Relaxed crystal structures

La10MgTi7O30 (P3), relaxed in r2SCAN+rVV10:
{"group": "P3", "cell": {"a": 5.556, "c": 21.968}, "sites": [["La", "1a", 0, 0, 0], ["La", "1a", 0, 0, 0.1793], ["La", "1a", 0, 0, 0.4851], ["La", "1a", 0, 0, 0.673], ["La", "1b", "1/3", "2/3", 0.0783], ["La", "1b", "1/3", "2/3", 0.3895], ["La", "1b", "1/3", "2/3", 0.5642], ["La", "1b", "1/3", "2/3", 0.8922], ["La", "1c", "2/3", "1/3", 0.288], ["La", "1c", "2/3", "1/3", 0.7832], ["Mg", "1a", 0, 0, 0.3338], ["Ti", "1a", 0, 0, 0.8362], ["Ti", "1b", "1/3", "2/3", 0.2343], ["Ti", "1b", "1/3", "2/3", 0.73], ["Ti", "1c", "2/3", "1/3", 0.1247], ["Ti", "1c", "2/3", "1/3", 0.4393], ["Ti", "1c", "2/3", "1/3", 0.6219], ["Ti", "1c", "2/3", "1/3", 0.9445], ["O", "3d", 0.006, 0.5675, 0.9795], ["O", "3d", 0.0079, 0.4326, 0.481], ["O", "3d", 0.1073, 0.3406, 0.2798], ["O", "3d", 0.1098, 0.776, 0.784], ["O", "3d", 0.3268, 0.096, 0.0853], ["O", "3d", 0.3277, 0.2277, 0.5876], ["O", "3d", 0.335, 0.1115, 0.8814], ["O", "3d", 0.3452, 0.2372, 0.384], ["O", "3d", 0.4389, 0.44, 0.1804], ["O", "3d", 0.4458, 0.0024, 0.6865]]}

Sc2TiO5 (C2/m), relaxed in r2SCAN+rVV10:
{"group": "C2/m", "cell": {"a": 10.096, "b": 3.821, "c": 10.363, "beta": 91.7}, "sites": [["Sc", "4i", 0.1928, 0, 0.2495], ["Sc", "4i", 0.1358, 0, 0.9416], ["Ti", "4i", 0.1342, 0, 0.5634], ["O", "4i", 0.227, 0, 0.729], ["O", "4i", 0.0502, 0, 0.1189], ["O", "4i", 0.0398, 0, 0.3897], ["O", "4i", 0.3033, 0, 0.0829], ["O", "4i", 0.3127, 0, 0.4437]]}

SrTiGeO5 (P21/c), relaxed in r2SCAN+rVV10:
{"group": "P2_1/c", "cell": {"a": 6.759, "b": 9.06, "c": 7.181, "beta": 113.15}, "sites": [["Sr", "4e", 0.2524, 0.08, 0.2462], ["Ti", "4e", 0.2493, 0.7483, 0.9915], ["Ge", "4e", 0.2491, 0.0635, 0.7487], ["O", "4e", 0.0554, 0.1835, 0.5815], ["O", "4e", 0.1486, 0.546, 0.3935], ["O", "4e", 0.2519, 0.6904, 0.7499], ["O", "4e", 0.3479, 0.5444, 0.1013], ["O", "4e", 0.443, 0.1816, 0.9194]]}

NaTiO(AsO4) (P21/c), relaxed in r2SCAN+rVV10:
{"group": "P2_1/c", "cell": {"a": 6.66, "b": 8.76, "c": 7.142, "beta": 114.25}, "sites": [["Na", "4e", 0.2469, 0.0759, 0.2369], ["Ti", "4e", 0.2528, 0.7437, 0.9845], ["As", "4e", 0.2493, 0.0675, 0.7485], ["O", "4e", 0.057, 0.1822, 0.578], ["O", "4e", 0.1474, 0.5413, 0.3849], ["O", "4e", 0.2503, 0.6847, 0.7502], ["O", "4e", 0.3595, 0.5385, 0.1171], ["O", "4e", 0.4343, 0.1873, 0.9162]]}

Y2TiO5 (Pnma), relaxed in HSEsol:
{"group": "Pnma", "cell": {"a": 10.247, "b": 3.652, "c": 11.129}, "sites": [["Y", "4c", 0.1155, 0.25, 0.2232], ["Y", "4c", 0.1361, 0.25, 0.5565], ["Ti", "4c", 0.1741, 0.25, 0.8807], ["O", "4c", 0.007, 0.25, 0.8453], ["O", "4c", 0.225, 0.25, 0.0428], ["O", "4c", 0.2566, 0.25, 0.7299], ["O", "4c", 0.2648, 0.25, 0.3835], ["O", "4c", 0.4943, 0.25, 0.1049]]}
